Relaxed structures from a DFT study of an adlayer of CN on Mo(321)

They can include metastable forms and reference structures, such as a clean host or a free molecule. Learned potentials proposed many of the starting structures, and made any amorphous part.

A slab (C14Mo66N14), relaxed in rev-vdW-DF2 with the first 30 atoms held:
94
Lattice="9.9571 0 0 -1.9914 11.1768 0 0 0 25" pbc="T T F"
Mo 0 0 6
Mo 7.966 1.863 6
Mo 5.974 3.726 6
Mo 3.983 5.588 6
Mo 1.991 7.451 6
Mo 0 9.314 6
Mo 2.987 0.532 6.841
Mo 0.996 2.395 6.841
Mo 8.961 4.258 6.841
Mo 6.97 6.121 6.841
Mo 4.978 7.983 6.841
Mo 2.987 9.846 6.841
Mo 5.974 1.065 7.683
Mo 3.983 2.927 7.683
Mo 1.991 4.79 7.683
Mo 0 6.653 7.683
Mo 7.966 8.516 7.683
Mo 5.974 10.379 7.683
Mo 8.961 1.597 8.525
Mo 6.97 3.46 8.525
Mo 4.978 5.322 8.525
Mo 2.987 7.185 8.525
Mo 0.996 9.048 8.525
Mo -0.996 10.911 8.525
Mo 3.983 0.266 9.366
Mo 1.991 2.129 9.366
Mo 0 3.992 9.366
Mo 7.966 5.854 9.366
Mo 5.974 7.717 9.366
Mo 3.983 9.58 9.366
Mo 6.949 0.775 10.188
Mo 4.974 2.643 10.178
Mo 2.982 4.509 10.165
Mo 0.992 6.371 10.166
Mo -1.015 8.237 10.162
Mo 6.936 10.094 10.178
Mo 6.008 5.047 11.032
Mo 4.013 6.92 11.035
Mo 2.01 8.785 11.018
Mo -0.006 10.644 11.019
Mo 0.003 1.329 11.055
Mo 7.99 3.188 11.058
Mo 3.038 1.812 11.937
Mo -0.929 5.538 11.936
Mo 7.028 7.394 11.936
Mo 5.028 9.264 11.917
Mo 3.039 11.124 11.93
Mo 1.051 3.672 11.964
Mo 4.106 4.17 12.643
Mo 2.129 6.034 12.637
Mo 0.116 7.898 12.624
Mo 8.045 0.384 12.732
Mo 6.084 2.254 12.668
Mo 8.039 9.737 12.675
Mo 0.863 10.39 13.627
Mo 0.884 1.096 13.714
Mo 8.827 2.959 13.723
Mo 6.849 4.812 13.696
Mo 4.888 6.695 13.722
Mo 2.889 8.564 13.697
N 8.96 1.123 14.543
N 6.882 2.963 14.509
N 4.925 4.798 14.496
Mo -0.034 5.584 14.525
C 2.936 6.669 14.508
Mo 7.905 7.44 14.541
C 0.931 8.505 14.488
C -1.011 10.365 14.509
Mo 3.899 1.837 14.556
Mo 1.949 3.742 14.574
C 4 3.9 14.793
N 2.014 5.777 14.81
N 0.003 7.616 14.789
N 8.027 9.465 14.805
C 8.037 0.262 14.878
C 5.927 2.128 14.863
Mo 6.022 0.057 14.987
Mo 6.006 9.405 15.054
C 7.797 5.383 15.422
C 1.654 10.942 15.423
C 1.751 1.696 15.474
C -0.215 3.555 15.464
C 5.776 7.181 15.506
C 3.66 9.052 15.508
N 2.427 2.269 16.317
N 0.48 4.152 16.275
N 8.482 5.97 16.253
N 4.215 0.3 16.351
N 6.468 7.616 16.413
N 4.271 9.484 16.476
C 6.666 1.137 16.697
C 6.844 10.211 16.824
N 7.01 1.843 17.564
N 7.474 10.651 17.704

A slab (C14Mo66N14), relaxed in rev-vdW-DF2 with the first 30 atoms held:
94
Lattice="9.9571 0 0 -1.9914 11.1768 0 0 0 25" pbc="T T F"
Mo 0 0 6
Mo 7.966 1.863 6
Mo 5.974 3.726 6
Mo 3.983 5.588 6
Mo 1.991 7.451 6
Mo 0 9.314 6
Mo 2.987 0.532 6.841
Mo 0.996 2.395 6.841
Mo 8.961 4.258 6.841
Mo 6.97 6.121 6.841
Mo 4.978 7.983 6.841
Mo 2.987 9.846 6.841
Mo 5.974 1.065 7.683
Mo 3.983 2.927 7.683
Mo 1.991 4.79 7.683
Mo 0 6.653 7.683
Mo 7.966 8.516 7.683
Mo 5.974 10.379 7.683
Mo 8.961 1.597 8.525
Mo 6.97 3.46 8.525
Mo 4.978 5.322 8.525
Mo 2.987 7.185 8.525
Mo 0.996 9.048 8.525
Mo -0.996 10.911 8.525
Mo 3.983 0.266 9.366
Mo 1.991 2.129 9.366
Mo 0 3.992 9.366
Mo 7.966 5.854 9.366
Mo 5.974 7.717 9.366
Mo 3.983 9.58 9.366
Mo 6.958 0.775 10.185
Mo 4.976 2.645 10.167
Mo 2.981 4.508 10.167
Mo 0.987 6.37 10.165
Mo -1.017 8.241 10.165
Mo 6.943 10.092 10.182
Mo 6.008 5.047 11.035
Mo 4.011 6.924 11.02
Mo 2.005 8.79 11.008
Mo 0.008 1.329 11.062
Mo 7.998 3.187 11.052
Mo 0 10.646 11.06
Mo 3.036 1.809 11.929
Mo -0.927 5.536 11.937
Mo 7.034 7.396 11.932
Mo 5.024 9.264 11.924
Mo 3.028 11.124 11.928
Mo 1.052 3.671 11.972
Mo 6.091 2.262 12.644
Mo 4.107 4.179 12.629
Mo 2.126 6.041 12.628
Mo 0.107 7.905 12.622
Mo 8.055 0.379 12.722
Mo 8.035 9.737 12.694
Mo 2.861 8.551 13.645
Mo 0.875 1.097 13.736
Mo 8.834 2.964 13.734
Mo 6.852 4.81 13.69
Mo 4.899 6.725 13.712
Mo 0.861 10.416 13.704
Mo 3.906 1.88 14.494
N 6.886 2.95 14.505
C 4.921 4.811 14.492
Mo -0.031 5.594 14.528
C 2.946 6.661 14.495
C 0.921 8.514 14.476
C -1.043 10.368 14.527
N 8.93 1.125 14.551
Mo 1.957 3.744 14.573
Mo 7.889 7.441 14.556
C 5.937 2.082 14.789
N 3.988 3.921 14.787
N 2.007 5.786 14.8
N -0.006 7.622 14.787
N 7.994 9.472 14.832
Mo 5.976 0.024 14.872
C 8.006 0.266 14.884
Mo 5.973 9.421 15.094
C 7.791 5.377 15.421
C 1.784 1.69 15.464
C -0.189 3.557 15.458
C 5.76 7.183 15.506
C 3.587 9.038 15.472
C 3.859 0.012 15.625
N 1.151 10.46 16.247
N 2.506 2.268 16.27
N 0.501 4.154 16.278
N 8.476 5.965 16.251
N 6.453 7.618 16.416
N 4.192 9.454 16.444
C 6.246 0.959 16.752
C 6.751 10.27 16.863
N 6.331 1.566 17.75
N 7.311 10.784 17.751
